Relaxed surfaces of RaSbO2I (Cmcm)

Miller indices refer to the conventional cell with roughly a = 6.2 Å, b = 14.7 Å, c = 5.7 Å. A slab's termination, or an adsorbate's site, needn't be the most stable one. Unless it was free, the lattice is the bulk crystal's, which may come from another functional.

A (010) slab (4 I, 8 O, 4 Ra and 4 Sb atoms), relaxed in r2SCAN+rVV10:
20
Lattice="5.6484 0 0 0 6.1431 0 0 0 30.8538" pbc="T T F"
I 1.412 0 8.165
Ra 4.236 0 10.129
Sb 1.412 3.072 10.84
O 2.834 1.798 11.732
O 5.638 1.798 11.732
O 2.834 4.345 11.732
O 5.638 4.345 11.732
Sb 4.236 3.072 12.638
Ra 1.412 0 13.335
I 1.412 3.072 15.368
I 4.236 0 15.485
Ra 4.236 3.072 17.519
Sb 1.412 0 18.216
O 0.01 1.273 19.122
O 2.814 1.273 19.122
O 0.01 4.87 19.122
O 2.814 4.87 19.122
Sb 4.236 0 20.013
Ra 1.412 3.072 20.725
I 4.236 3.072 22.689

A (010) slab (4 I, 8 O, 4 Ra and 4 Sb atoms), relaxed in r2SCAN+rVV10:
20
Lattice="5.6484 0 0 0 6.1431 0 0 0 30.6233" pbc="T T F"
I 4.236 0 8.109
Ra 4.236 3.072 9.95
Sb 1.412 0 10.687
O 0.005 1.295 11.582
O 2.819 1.295 11.582
O 0.005 4.848 11.582
O 2.819 4.848 11.582
Sb 4.236 0 12.447
Ra 1.412 3.072 13.236
I 1.412 0 15.248
I 4.236 3.072 15.375
Ra 4.236 0 17.387
Sb 1.412 3.072 18.176
O 2.83 1.776 19.041
O 5.643 1.776 19.041
O 2.83 4.367 19.041
O 5.643 4.367 19.041
Sb 4.236 3.072 19.937
Ra 1.412 0 20.674
I 1.412 3.072 22.515

A (150) slab (8 I, 16 O, 8 Ra and 8 Sb atoms), relaxed in r2SCAN+rVV10:
40
Lattice="5.6484 0 0 0 17.0517 0 0 0 28.0357" pbc="T T F"
I 1.412 12.237 8.137
Sb 1.412 8.046 9.292
O 0.031 6.554 9.718
O 2.793 6.554 9.718
Ra 4.236 11.223 9.871
Ra 1.412 4.374 10.257
I 1.412 0.609 10.492
O 2.831 8.958 10.553
O 5.642 8.958 10.553
Sb 4.236 7.396 10.923
Sb 1.412 13.77 11.843
I 4.236 3.43 12.127
O 2.834 12.253 12.096
O 5.638 12.253 12.096
Ra 4.236 16.885 12.57
Ra 1.412 9.896 12.736
O 2.827 14.555 13.206
O 5.646 14.555 13.206
I 1.412 6.203 13.353
Sb 4.236 13.012 13.458
Sb 1.412 2.228 14.577
I 4.236 9.036 14.683
O 0.002 0.685 14.83
O 2.822 0.685 14.83
Ra 4.236 5.344 15.3
Ra 1.412 15.407 15.465
O 0.01 2.987 15.94
O 2.814 2.987 15.94
I 1.412 11.81 15.909
Sb 4.236 1.469 16.193
Sb 1.412 7.844 17.113
O 0.007 6.281 17.482
O 2.818 6.281 17.482
I 4.236 14.631 17.544
Ra 4.236 10.866 17.779
Ra 1.412 4.017 18.165
O 2.855 8.686 18.318
O 5.618 8.686 18.318
Sb 4.236 7.193 18.744
I 4.236 3.003 19.899

A (130) slab (6 I, 12 O, 6 Ra and 6 Sb atoms), relaxed in r2SCAN+rVV10:
30
Lattice="5.6484 0 0 0 11.8241 0 0 0 25.6335" pbc="T T F"
I 1.412 4.887 7.723
Sb 1.412 0.591 8.275
Ra 1.412 8.604 8.438
O 0.032 10.868 8.372
O 2.792 10.868 8.372
Ra 4.236 3.597 9.575
O 2.827 1.219 9.701
O 5.645 1.219 9.701
Sb 4.236 11.439 9.725
I 4.236 7.232 10.01
I 1.412 9.643 11.845
O 2.83 3.953 11.989
O 5.643 3.953 11.989
Ra 1.412 1.539 12.078
Sb 1.412 5.499 12.139
Sb 4.236 4.365 13.495
O 0.006 5.911 13.645
O 2.818 5.911 13.645
Ra 4.236 8.325 13.555
I 4.236 0.221 13.789
I 1.412 2.633 15.623
O 0.003 8.645 15.933
O 2.821 8.645 15.933
Sb 1.412 10.249 15.908
Ra 1.412 6.267 16.058
Ra 4.236 1.26 17.195
O 2.856 10.821 17.262
O 5.616 10.821 17.262
Sb 4.236 9.273 17.358
I 4.236 4.977 17.911

A (131) slab (8 I, 16 O, 8 Ra and 8 Sb atoms), relaxed in r2SCAN+rVV10:
40
Lattice="8.3452 0 0 1.562 9.6848 0 0 0 27.3178" pbc="T T F"
O 2.729 6.424 8.14
O 7.598 6.327 8.417
I 1.348 0.935 8.707
I 5.543 1.039 8.731
Ra 3.254 3.873 8.757
Ra 5.173 7.661 8.904
Sb 9.459 7.002 9.041
Sb 7.449 4.436 9.238
O 5.54 5.007 9.868
O 0.988 5.17 9.909
O 7.353 3.824 11.248
O 3.6 3.609 11.446
Ra 7.741 1.128 11.724
Sb 5.482 4.403 11.923
I 3.251 7.85 11.917
I 7.409 7.815 11.919
Sb 3.595 1.682 12.305
Ra 1.325 4.909 12.534
O 5.458 2.494 12.807
O 1.68 2.213 12.987
O 3.541 1.09 14.331
O 8.109 0.81 14.511
Ra 5.458 8.08 14.784
Sb 1.626 1.621 15.013
I 3.533 5.139 15.401
I 7.719 5.174 15.399
Sb 9.646 8.586 15.394
Ra 5.825 2.176 15.594
O 3.184 9.379 15.872
O 7.775 9.165 16.07
O 5.795 7.819 17.409
O 9.588 7.982 17.449
Sb 7.68 8.553 18.08
Sb 5.67 5.987 18.277
Ra 1.61 5.328 18.414
I 8.023 2.264 18.587
I 3.873 2.369 18.611
Ra 3.53 9.115 18.561
O 7.53 6.661 18.901
O 4.054 6.565 19.178
